Relaxed structures from a DFT study of the reaction MoO2Cl2 → MoO2Cl* + Cl* (dissociative adsorption) on bare wurtzite ZnO(10-10)

They can include metastable forms and reference structures, such as a clean host or a free molecule. Learned potentials proposed many of the starting structures, and made any amorphous part.

A slab (Cl2MoO66Zn64), relaxed in r2SCAN+rVV10 with the first 64 atoms held:
133
Lattice="12.9027 0 0 0 10.3924 0 0 0 27.5" pbc="T T F"
O 1.611 1.972 6
O 4.837 1.972 6
O 8.062 1.972 6
O 11.288 1.972 6
O 1.611 7.168 6
O 4.837 7.168 6
O 8.062 7.168 6
O 11.288 7.168 6
Zn 1.607 0.163 6.344
Zn 4.833 0.163 6.344
Zn 8.059 0.163 6.344
Zn 11.284 0.163 6.344
Zn 1.607 5.359 6.344
Zn 4.833 5.359 6.344
Zn 8.059 5.359 6.344
Zn 11.284 5.359 6.344
Zn 3.224 2.578 6.815
Zn 6.45 2.578 6.815
Zn 9.675 2.578 6.815
Zn 12.901 2.578 6.815
Zn 3.224 7.774 6.815
Zn 6.45 7.774 6.815
Zn 9.675 7.774 6.815
Zn 12.901 7.774 6.815
O 3.22 4.541 6.964
O 6.446 4.541 6.964
O 9.671 4.541 6.964
O 12.897 4.541 6.964
O 3.22 9.737 6.964
O 6.446 9.737 6.964
O 9.671 9.737 6.964
O 12.897 9.737 6.964
O 0.003 1.941 8.765
O 3.228 1.941 8.765
O 6.454 1.941 8.765
O 9.68 1.941 8.765
O 0.003 7.137 8.765
O 3.228 7.137 8.765
O 6.454 7.137 8.765
O 9.68 7.137 8.765
Zn -0.001 5.179 8.878
Zn 3.225 5.179 8.878
Zn 6.45 5.179 8.878
Zn 9.676 5.179 8.878
Zn -0.001 10.376 8.878
Zn 3.225 10.376 8.878
Zn 6.45 10.376 8.878
Zn 9.676 10.376 8.878
Zn 1.616 2.556 9.675
Zn 4.841 2.556 9.675
Zn 8.067 2.556 9.675
Zn 11.293 2.556 9.675
Zn 1.616 7.752 9.675
Zn 4.841 7.752 9.675
Zn 8.067 7.752 9.675
Zn 11.293 7.752 9.675
O 1.612 4.53 9.758
O 4.838 4.53 9.758
O 8.064 4.53 9.758
O 11.289 4.53 9.758
O 1.612 9.726 9.758
O 4.838 9.726 9.758
O 8.064 9.726 9.758
O 11.289 9.726 9.758
O 11.283 1.922 11.539
O 1.618 1.921 11.555
O 4.836 1.94 11.57
O 8.079 1.928 11.572
Zn 1.65 5.191 11.611
Zn 4.837 5.151 11.648
Zn 8.035 5.187 11.614
Zn 11.284 5.188 11.612
O 4.841 7.131 11.571
O 1.595 7.162 11.575
O 8.093 7.161 11.579
O 11.286 7.154 11.563
Zn 1.618 10.342 11.638
Zn 8.066 10.345 11.642
Zn 4.834 10.354 11.648
Zn 11.287 10.354 11.617
Zn 6.461 2.58 12.449
Zn 12.89 2.579 12.419
O 0.013 4.537 12.442
Zn 3.213 2.576 12.466
Zn 9.704 2.569 12.471
O 9.663 4.528 12.461
Zn 3.222 7.774 12.463
Zn 6.461 7.773 12.46
Zn 9.715 7.782 12.531
Zn 12.869 7.773 12.517
O 3.223 4.54 12.561
O 6.455 4.544 12.557
O 3.222 9.734 12.565
O 6.453 9.734 12.552
O 12.885 9.745 12.56
O 9.697 9.757 12.584
O 12.848 2.036 14.31
Zn 0.137 5.076 14.321
Zn 9.54 5.086 14.338
Zn 0.042 0.09 14.391
Zn 9.644 0.081 14.434
O 3.212 1.922 14.379
O 6.446 1.924 14.361
O 9.756 2.043 14.402
O 0.006 7.082 14.367
O 3.204 7.143 14.382
O 6.479 7.148 14.381
O 9.683 7.094 14.388
Zn 3.221 5.17 14.52
Zn 6.447 5.178 14.514
Zn 3.212 10.347 14.524
Zn 6.441 10.349 14.505
Zn 4.831 2.746 14.984
Zn 8.063 2.698 15.018
Zn 1.566 7.947 15.005
Zn 4.84 7.925 14.99
Zn 8.115 7.96 15.009
Zn 1.587 2.688 15.056
O 11.29 4.779 15.175
O 1.626 4.519 15.333
O 8.041 4.522 15.331
O 4.837 4.558 15.314
O 4.832 9.742 15.318
O 1.551 9.774 15.304
O 8.099 9.788 15.287
Zn 11.322 2.832 15.369
O 11.304 10.02 15.447
Zn 11.303 6.782 15.464
O 11.327 7.831 17.055
Mo 11.384 9.586 17.234
Cl 11.839 1.95 17.364
O 9.948 9.957 18.005
Cl 0.273 9.681 18.632

A slab (Cl2MoO66Zn64), relaxed in r2SCAN+rVV10 with the first 64 atoms held:
133
Lattice="12.9027 0 0 0 10.3924 0 0 0 27.5" pbc="T T F"
O 1.611 1.972 6
O 4.837 1.972 6
O 8.062 1.972 6
O 11.288 1.972 6
O 1.611 7.168 6
O 4.837 7.168 6
O 8.062 7.168 6
O 11.288 7.168 6
Zn 1.607 0.163 6.344
Zn 4.833 0.163 6.344
Zn 8.059 0.163 6.344
Zn 11.284 0.163 6.344
Zn 1.607 5.359 6.344
Zn 4.833 5.359 6.344
Zn 8.059 5.359 6.344
Zn 11.284 5.359 6.344
Zn 3.224 2.578 6.815
Zn 6.45 2.578 6.815
Zn 9.675 2.578 6.815
Zn 12.901 2.578 6.815
Zn 3.224 7.774 6.815
Zn 6.45 7.774 6.815
Zn 9.675 7.774 6.815
Zn 12.901 7.774 6.815
O 3.22 4.541 6.964
O 6.446 4.541 6.964
O 9.671 4.541 6.964
O 12.897 4.541 6.964
O 3.22 9.737 6.964
O 6.446 9.737 6.964
O 9.671 9.737 6.964
O 12.897 9.737 6.964
O 0.003 1.941 8.765
O 3.228 1.941 8.765
O 6.454 1.941 8.765
O 9.68 1.941 8.765
O 0.003 7.137 8.765
O 3.228 7.137 8.765
O 6.454 7.137 8.765
O 9.68 7.137 8.765
Zn -0.001 5.179 8.878
Zn 3.225 5.179 8.878
Zn 6.45 5.179 8.878
Zn 9.676 5.179 8.878
Zn -0.001 10.376 8.878
Zn 3.225 10.376 8.878
Zn 6.45 10.376 8.878
Zn 9.676 10.376 8.878
Zn 1.616 2.556 9.675
Zn 4.841 2.556 9.675
Zn 8.067 2.556 9.675
Zn 11.293 2.556 9.675
Zn 1.616 7.752 9.675
Zn 4.841 7.752 9.675
Zn 8.067 7.752 9.675
Zn 11.293 7.752 9.675
O 1.612 4.53 9.758
O 4.838 4.53 9.758
O 8.064 4.53 9.758
O 11.289 4.53 9.758
O 1.612 9.726 9.758
O 4.838 9.726 9.758
O 8.064 9.726 9.758
O 11.289 9.726 9.758
O 8.069 1.938 11.549
O 8.062 7.131 11.549
O 1.613 1.926 11.565
O 4.845 1.926 11.558
O 11.277 1.931 11.569
Zn 1.613 5.153 11.642
Zn 4.822 5.167 11.631
Zn 8.069 5.156 11.635
Zn 11.304 5.159 11.633
O 1.614 7.132 11.567
O 4.844 7.144 11.567
O 11.298 7.136 11.555
Zn 4.844 10.349 11.643
Zn 8.058 10.372 11.617
Zn 11.29 10.354 11.64
Zn 1.614 10.343 11.654
Zn 3.233 2.572 12.449
Zn 6.464 2.599 12.439
Zn 12.898 2.572 12.449
Zn 9.673 7.779 12.424
Zn 9.66 2.581 12.474
O 0.004 4.532 12.549
O 3.224 4.533 12.547
O 9.689 4.534 12.514
O 6.441 4.554 12.514
Zn 3.227 7.775 12.454
Zn 6.468 7.767 12.458
Zn 12.901 7.773 12.459
O 3.237 9.734 12.567
O 6.476 9.733 12.572
O 9.653 9.746 12.562
O 12.893 9.733 12.564
O 6.486 1.933 14.308
O 9.693 7.157 14.293
O 3.242 1.93 14.365
O 9.631 1.927 14.378
O 12.889 1.925 14.365
Zn 6.428 5.168 14.449
Zn 9.706 5.171 14.442
O 3.231 7.128 14.369
O 12.898 7.131 14.373
O 6.455 7.167 14.362
Zn 6.433 10.387 14.446
Zn 9.696 10.371 14.44
Zn 0.004 5.158 14.5
Zn 3.225 5.154 14.5
Zn 3.244 10.361 14.525
Zn 12.885 10.354 14.525
Zn 1.614 2.731 14.978
Zn 4.879 2.729 14.982
Zn 11.263 2.733 14.984
Zn 1.612 7.939 14.989
Zn 4.831 7.942 15.009
Zn 11.282 7.925 15.023
Zn 8.05 2.754 15.203
O 8.069 4.62 15.208
Zn 8.085 7.636 15.217
O 1.614 4.545 15.306
O 4.844 4.547 15.294
O 11.288 4.549 15.293
O 11.25 9.75 15.333
O 1.615 9.755 15.308
O 4.88 9.76 15.34
O 8.064 9.731 15.515
Cl 7.567 1.867 17.315
Cl 8.626 7.45 17.413
Mo 8.109 9.906 17.495
O 9.498 10.161 18.409
O 6.805 9.575 18.504

A slab (Cl2MoO66Zn64), relaxed in r2SCAN+rVV10 with the first 64 atoms held:
133
Lattice="12.9027 0 0 0 10.3924 0 0 0 27.5" pbc="T T F"
O 1.611 1.972 6
O 4.837 1.972 6
O 8.062 1.972 6
O 11.288 1.972 6
O 1.611 7.168 6
O 4.837 7.168 6
O 8.062 7.168 6
O 11.288 7.168 6
Zn 1.607 0.163 6.344
Zn 4.833 0.163 6.344
Zn 8.059 0.163 6.344
Zn 11.284 0.163 6.344
Zn 1.607 5.359 6.344
Zn 4.833 5.359 6.344
Zn 8.059 5.359 6.344
Zn 11.284 5.359 6.344
Zn 3.224 2.578 6.815
Zn 6.45 2.578 6.815
Zn 9.676 2.578 6.815
Zn 12.901 2.578 6.815
Zn 3.224 7.774 6.815
Zn 6.45 7.774 6.815
Zn 9.676 7.774 6.815
Zn 12.901 7.774 6.815
O 3.22 4.541 6.964
O 6.446 4.541 6.964
O 9.672 4.541 6.964
O 12.897 4.541 6.964
O 3.22 9.737 6.964
O 6.446 9.737 6.964
O 9.672 9.737 6.964
O 12.897 9.737 6.964
O 0.003 1.941 8.765
O 3.228 1.941 8.765
O 6.454 1.941 8.765
O 9.68 1.941 8.765
O 0.003 7.137 8.765
O 3.228 7.137 8.765
O 6.454 7.137 8.765
O 9.68 7.137 8.765
Zn -0.001 5.179 8.878
Zn 3.225 5.179 8.878
Zn 6.45 5.179 8.878
Zn 9.676 5.179 8.878
Zn -0.001 10.376 8.878
Zn 3.225 10.376 8.878
Zn 6.45 10.376 8.878
Zn 9.676 10.376 8.878
Zn 1.616 2.556 9.675
Zn 4.841 2.556 9.675
Zn 8.067 2.556 9.675
Zn 11.293 2.556 9.675
Zn 1.616 7.752 9.675
Zn 4.841 7.752 9.675
Zn 8.067 7.752 9.675
Zn 11.293 7.752 9.675
O 1.612 4.53 9.758
O 4.838 4.53 9.758
O 8.064 4.53 9.758
O 11.289 4.53 9.758
O 1.612 9.726 9.758
O 4.838 9.726 9.758
O 8.064 9.726 9.758
O 11.289 9.726 9.758
O 1.627 7.134 11.549
O 11.276 7.131 11.546
O 1.605 1.936 11.567
O 4.839 1.928 11.564
O 8.083 1.933 11.569
O 11.284 1.942 11.553
Zn 1.629 5.161 11.633
Zn 4.834 5.161 11.643
Zn 8.052 5.17 11.632
Zn 11.289 5.159 11.633
O 4.828 7.14 11.578
O 8.078 7.149 11.579
Zn 1.636 10.36 11.624
Zn 8.065 10.352 11.639
Zn 11.274 10.376 11.605
Zn 4.836 10.343 11.654
Zn 6.459 2.575 12.443
Zn 12.898 7.761 12.418
Zn 3.223 2.578 12.453
Zn 9.697 2.602 12.474
Zn 12.883 2.593 12.46
O 0.008 4.541 12.509
O 6.449 4.537 12.543
O 9.667 4.558 12.53
Zn 3.208 7.77 12.492
Zn 6.451 7.778 12.454
Zn 9.702 7.759 12.493
O 12.886 9.733 12.498
O 3.229 4.539 12.558
O 3.219 9.733 12.571
O 6.461 9.738 12.563
O 9.698 9.731 12.563
Zn 0.071 0 14.321
O 12.86 1.94 14.348
O 0.006 7.136 14.265
Zn 9.637 0.008 14.416
O 3.217 1.92 14.363
O 6.458 1.934 14.361
O 9.723 1.948 14.364
Zn 0.025 5.159 14.439
O 6.453 7.139 14.374
O 3.173 7.154 14.417
O 9.707 7.166 14.412
Zn 3.213 5.179 14.512
Zn 6.448 5.164 14.494
Zn 9.663 5.158 14.466
Zn 3.207 10.344 14.533
Zn 6.455 10.362 14.519
Zn 1.59 2.725 14.979
Zn 4.832 2.749 14.97
Zn 8.087 2.736 14.979
Zn 4.82 7.928 14.995
Zn 8.063 7.942 15.013
Zn 1.532 7.915 15.125
Zn 11.297 2.752 15.287
O 1.605 4.538 15.3
O 4.834 4.562 15.301
O 8.063 4.554 15.295
O 11.298 4.616 15.25
Zn 11.337 7.566 15.308
O 4.838 9.746 15.317
O 1.552 9.77 15.323
O 8.1 9.765 15.318
O 11.325 9.707 15.399
O 11.264 1.575 16.883
Mo 11.526 10.278 17.212
Cl 12.349 7.672 17.322
O 10.191 9.807 18.097
Cl 0.434 0.114 18.567

A slab (Cl2MoO66Zn64), relaxed in r2SCAN+rVV10 with the first 64 atoms held:
133
Lattice="12.9027 0 0 0 10.3924 0 0 0 27.5" pbc="T T F"
O 1.611 1.972 6
O 4.837 1.972 6
O 8.062 1.972 6
O 11.288 1.972 6
O 1.611 7.168 6
O 4.837 7.168 6
O 8.062 7.168 6
O 11.288 7.168 6
Zn 1.607 0.163 6.344
Zn 4.833 0.163 6.344
Zn 8.059 0.163 6.344
Zn 11.284 0.163 6.344
Zn 1.607 5.359 6.344
Zn 4.833 5.359 6.344
Zn 8.059 5.359 6.344
Zn 11.284 5.359 6.344
Zn 3.224 2.578 6.815
Zn 6.45 2.578 6.815
Zn 9.675 2.578 6.815
Zn 12.901 2.578 6.815
Zn 3.224 7.774 6.815
Zn 6.45 7.774 6.815
Zn 9.675 7.774 6.815
Zn 12.901 7.774 6.815
O 3.22 4.541 6.964
O 6.446 4.541 6.964
O 9.671 4.541 6.964
O 12.897 4.541 6.964
O 3.22 9.737 6.964
O 6.446 9.737 6.964
O 9.671 9.737 6.964
O 12.897 9.737 6.964
O 0.003 1.941 8.765
O 3.228 1.941 8.765
O 6.454 1.941 8.765
O 9.68 1.941 8.765
O 0.003 7.137 8.765
O 3.228 7.137 8.765
O 6.454 7.137 8.765
O 9.68 7.137 8.765
Zn -0.001 5.179 8.878
Zn 3.225 5.179 8.878
Zn 6.45 5.179 8.878
Zn 9.676 5.179 8.878
Zn -0.001 10.376 8.878
Zn 3.225 10.376 8.878
Zn 6.45 10.376 8.878
Zn 9.676 10.376 8.878
Zn 1.616 2.556 9.675
Zn 4.841 2.556 9.675
Zn 8.067 2.556 9.675
Zn 11.293 2.556 9.675
Zn 1.616 7.752 9.675
Zn 4.841 7.752 9.675
Zn 8.067 7.752 9.675
Zn 11.293 7.752 9.675
O 1.612 4.53 9.758
O 4.838 4.53 9.758
O 8.064 4.53 9.758
O 11.289 4.53 9.758
O 1.612 9.726 9.758
O 4.838 9.726 9.758
O 8.064 9.726 9.758
O 11.289 9.726 9.758
O 1.634 1.9 11.54
O 11.27 1.927 11.536
O 4.818 1.938 11.602
O 8.082 1.956 11.592
Zn 4.827 5.146 11.641
Zn 1.65 5.184 11.616
Zn 8.017 5.205 11.605
Zn 11.3 5.222 11.595
O 4.839 7.132 11.567
O 1.585 7.159 11.583
O 8.082 7.173 11.578
O 11.27 7.18 11.572
Zn 8.033 10.379 11.591
Zn 11.353 10.359 11.602
Zn 1.621 10.323 11.664
Zn 4.841 10.354 11.665
Zn 0.012 2.569 12.406
Zn 9.72 2.647 12.441
O 0.002 4.534 12.426
O 9.665 4.583 12.441
Zn 6.457 7.796 12.447
Zn 3.171 2.56 12.546
Zn 6.445 2.557 12.479
O 3.226 4.527 12.547
O 6.451 4.521 12.538
Zn 3.216 7.751 12.476
Zn 12.858 7.768 12.542
O 9.684 9.763 12.456
Zn 9.691 7.787 12.563
O 3.242 9.716 12.584
O 12.893 9.731 12.601
O 6.489 9.762 12.608
Zn 9.658 0.296 14.102
O 12.82 1.976 14.228
Zn 0.144 5.045 14.312
Zn 9.596 5.125 14.312
O 6.391 7.156 14.331
O 6.514 1.879 14.425
O 9.736 2.182 14.44
O 3.204 7.099 14.393
O 9.68 7.149 14.409
O 12.883 7.057 14.395
Zn 0.003 0.048 14.503
O 3.125 1.917 14.462
Zn 3.222 5.1 14.521
Zn 6.364 5.175 14.454
Zn 3.227 10.349 14.54
Zn 6.574 10.292 14.559
Zn 4.809 2.627 15.001
Zn 8.029 2.862 15.037
Zn 1.558 7.903 15.007
Zn 4.782 7.957 15.01
O 11.294 4.778 15.207
O 1.626 4.467 15.28
O 4.841 4.454 15.291
O 8.028 4.691 15.288
Zn 8 7.54 15.26
O 1.573 9.727 15.297
O 8.398 9.691 15.318
O 4.909 9.775 15.319
O 11.105 10.034 15.319
Zn 1.46 2.585 15.369
Zn 11.424 2.82 15.374
Zn 11.322 6.756 15.536
Mo 9.945 9.322 16.566
O 10.951 7.928 17.01
Cl 12.796 2.224 17.145
Cl 8.032 7.798 17.49
O 9.926 0.004 17.849

A slab (Cl2MoO66Zn64), relaxed in r2SCAN+rVV10 with the first 64 atoms held:
133
Lattice="12.9027 0 0 0 10.3924 0 0 0 27.5" pbc="T T F"
O 1.611 1.972 6
O 4.837 1.972 6
O 8.062 1.972 6
O 11.288 1.972 6
O 1.611 7.168 6
O 4.837 7.168 6
O 8.062 7.168 6
O 11.288 7.168 6
Zn 1.607 0.163 6.344
Zn 4.833 0.163 6.344
Zn 8.059 0.163 6.344
Zn 11.284 0.163 6.344
Zn 1.607 5.359 6.344
Zn 4.833 5.359 6.344
Zn 8.059 5.359 6.344
Zn 11.284 5.359 6.344
Zn 3.224 2.578 6.815
Zn 6.45 2.578 6.815
Zn 9.675 2.578 6.815
Zn 12.901 2.578 6.815
Zn 3.224 7.774 6.815
Zn 6.45 7.774 6.815
Zn 9.675 7.774 6.815
Zn 12.901 7.774 6.815
O 3.22 4.541 6.964
O 6.446 4.541 6.964
O 9.671 4.541 6.964
O 12.897 4.541 6.964
O 3.22 9.737 6.964
O 6.446 9.737 6.964
O 9.671 9.737 6.964
O 12.897 9.737 6.964
O 0.003 1.941 8.765
O 3.228 1.941 8.765
O 6.454 1.941 8.765
O 9.68 1.941 8.765
O 0.003 7.137 8.765
O 3.228 7.137 8.765
O 6.454 7.137 8.765
O 9.68 7.137 8.765
Zn -0.001 5.179 8.878
Zn 3.225 5.179 8.878
Zn 6.45 5.179 8.878
Zn 9.676 5.179 8.878
Zn -0.001 10.376 8.878
Zn 3.225 10.376 8.878
Zn 6.45 10.376 8.878
Zn 9.676 10.376 8.878
Zn 1.616 2.556 9.675
Zn 4.841 2.556 9.675
Zn 8.067 2.556 9.675
Zn 11.293 2.556 9.675
Zn 1.616 7.752 9.675
Zn 4.841 7.752 9.675
Zn 8.067 7.752 9.675
Zn 11.293 7.752 9.675
O 1.612 4.53 9.758
O 4.838 4.53 9.758
O 8.064 4.53 9.758
O 11.289 4.53 9.758
O 1.612 9.726 9.758
O 4.838 9.726 9.758
O 8.064 9.726 9.758
O 11.289 9.726 9.758
O 8.048 1.912 11.54
O 11.305 1.924 11.534
O 1.604 1.934 11.588
O 4.867 1.952 11.592
Zn 4.844 5.144 11.65
Zn 1.65 5.183 11.612
Zn 8.018 5.196 11.61
Zn 11.307 5.19 11.608
O 4.843 7.128 11.57
O 1.6 7.158 11.572
O 8.088 7.168 11.583
O 11.298 7.156 11.562
Zn 8.051 10.336 11.638
Zn 1.617 10.352 11.633
Zn 4.835 10.367 11.649
Zn 11.271 10.359 11.614
Zn 9.671 2.607 12.372
O 9.669 4.566 12.431
Zn 3.235 2.58 12.46
Zn 6.504 2.567 12.538
Zn 12.87 2.555 12.486
O 0.021 4.509 12.451
Zn 3.228 7.772 12.46
Zn 6.457 7.779 12.468
Zn 9.718 7.758 12.534
Zn 12.879 7.786 12.5
O 3.223 4.544 12.564
O 6.454 4.534 12.555
O 3.215 9.736 12.565
O 6.441 9.741 12.567
O 9.689 9.725 12.554
O 12.879 9.765 12.574
O 9.732 2.032 14.209
Zn 0.16 5.065 14.318
Zn 9.536 5.066 14.319
O 0.031 7.074 14.333
Zn 0.035 0.083 14.398
Zn 9.561 0.122 14.361
O 3.245 1.92 14.379
O 6.478 7.123 14.378
O 9.711 7.091 14.412
O 3.211 7.151 14.385
O 6.554 1.952 14.464
O 12.808 2.04 14.458
Zn 6.463 5.136 14.517
Zn 3.242 5.176 14.518
Zn 3.206 10.342 14.521
Zn 6.439 10.378 14.523
Zn 1.628 2.699 15.021
Zn 4.889 2.724 14.998
Zn 1.572 7.949 15.001
Zn 4.86 7.929 14.984
Zn 8.11 7.927 15.005
O 11.309 4.767 15.163
Zn 8.208 2.634 15.35
Zn 11.183 2.823 15.325
O 1.643 4.52 15.342
O 4.839 4.543 15.317
O 8.057 4.515 15.313
O 4.825 9.745 15.321
O 1.537 9.778 15.325
O 8.091 9.755 15.263
Zn 11.336 6.746 15.434
O 11.238 10.035 15.453
O 11.794 7.768 17.029
Cl 9.857 2.234 17.141
Mo 11.263 9.436 17.156
O 9.704 9.37 17.762
Cl 12.652 0.194 18.504

A slab (Cl2MoO66Zn64), relaxed in r2SCAN+rVV10 with the first 64 atoms held:
133
Lattice="12.9027 0 0 0 10.3924 0 0 0 27.5" pbc="T T F"
O 1.611 1.972 6
O 4.837 1.972 6
O 8.062 1.972 6
O 11.288 1.972 6
O 1.611 7.168 6
O 4.837 7.168 6
O 8.062 7.168 6
O 11.288 7.168 6
Zn 1.607 0.163 6.344
Zn 4.833 0.163 6.344
Zn 8.059 0.163 6.344
Zn 11.284 0.163 6.344
Zn 1.607 5.359 6.344
Zn 4.833 5.359 6.344
Zn 8.059 5.359 6.344
Zn 11.284 5.359 6.344
Zn 3.224 2.578 6.815
Zn 6.45 2.578 6.815
Zn 9.676 2.578 6.815
Zn 12.901 2.578 6.815
Zn 3.224 7.774 6.815
Zn 6.45 7.774 6.815
Zn 9.676 7.774 6.815
Zn 12.901 7.774 6.815
O 3.22 4.541 6.964
O 6.446 4.541 6.964
O 9.672 4.541 6.964
O 12.897 4.541 6.964
O 3.22 9.737 6.964
O 6.446 9.737 6.964
O 9.672 9.737 6.964
O 12.897 9.737 6.964
O 0.003 1.941 8.765
O 3.228 1.941 8.765
O 6.454 1.941 8.765
O 9.68 1.941 8.765
O 0.003 7.137 8.765
O 3.228 7.137 8.765
O 6.454 7.137 8.765
O 9.68 7.137 8.765
Zn -0.001 5.179 8.878
Zn 3.225 5.179 8.878
Zn 6.45 5.179 8.878
Zn 9.676 5.179 8.878
Zn -0.001 10.376 8.878
Zn 3.225 10.376 8.878
Zn 6.45 10.376 8.878
Zn 9.676 10.376 8.878
Zn 1.616 2.556 9.675
Zn 4.841 2.556 9.675
Zn 8.067 2.556 9.675
Zn 11.293 2.556 9.675
Zn 1.616 7.752 9.675
Zn 4.841 7.752 9.675
Zn 8.067 7.752 9.675
Zn 11.293 7.752 9.675
O 1.612 4.53 9.758
O 4.838 4.53 9.758
O 8.064 4.53 9.758
O 11.289 4.53 9.758
O 1.612 9.726 9.758
O 4.838 9.726 9.758
O 8.064 9.726 9.758
O 11.289 9.726 9.758
O 1.67 7.113 11.525
O 11.234 7.11 11.526
Zn 1.694 0.006 11.576
Zn 11.216 0.01 11.577
O 4.829 1.922 11.569
O 8.093 1.926 11.579
O 1.618 1.956 11.565
O 11.297 1.959 11.574
Zn 1.643 5.143 11.633
Zn 11.266 5.139 11.633
Zn 4.845 5.181 11.635
Zn 8.059 5.177 11.634
O 4.811 7.168 11.603
O 8.087 7.164 11.601
Zn 4.813 10.338 11.677
Zn 8.072 10.342 11.666
Zn 0 7.705 12.311
O 12.901 9.681 12.283
Zn 6.456 2.57 12.443
Zn 0.011 2.613 12.495
Zn 3.22 2.596 12.49
Zn 9.702 2.591 12.511
O 0.003 4.55 12.479
O 6.452 4.537 12.535
O 9.655 4.55 12.55
Zn 3.181 7.774 12.548
Zn 6.449 7.786 12.462
Zn 9.718 7.767 12.538
O 3.251 4.558 12.553
O 6.448 9.748 12.583
O 9.712 9.743 12.627
O 3.18 9.746 12.653
Zn 0.056 10.338 14.004
O 0.008 7.198 14.149
O 0.036 1.86 14.346
O 3.201 1.917 14.366
O 6.462 1.942 14.374
O 9.749 1.921 14.413
Zn 0.015 5.213 14.398
O 6.447 7.152 14.392
Zn 3.215 5.208 14.495
Zn 6.453 5.164 14.483
Zn 9.685 5.189 14.485
O 3.114 7.224 14.497
O 9.77 7.207 14.484
Zn 6.437 10.366 14.547
Zn 9.719 10.368 14.54
Zn 3.137 10.371 14.604
Zn 8.105 2.741 14.971
Zn 4.816 2.751 14.964
Zn 4.815 7.932 15.017
Zn 8.078 7.931 15.015
Zn 1.617 2.714 15.238
O 1.596 4.566 15.202
O 11.317 4.582 15.2
Zn 11.348 2.733 15.27
O 4.831 4.572 15.279
O 8.073 4.564 15.279
Zn 11.442 7.649 15.348
O 4.786 9.758 15.335
O 8.101 9.759 15.327
Zn 1.449 7.751 15.353
O 11.531 9.725 15.422
O 1.308 9.795 15.464
Mo 12.725 0.211 16.709
O 11.692 1.609 16.878
Cl -0.001 7.064 17.071
Cl 1.736 1.633 17.325
O 12.609 9.801 18.163
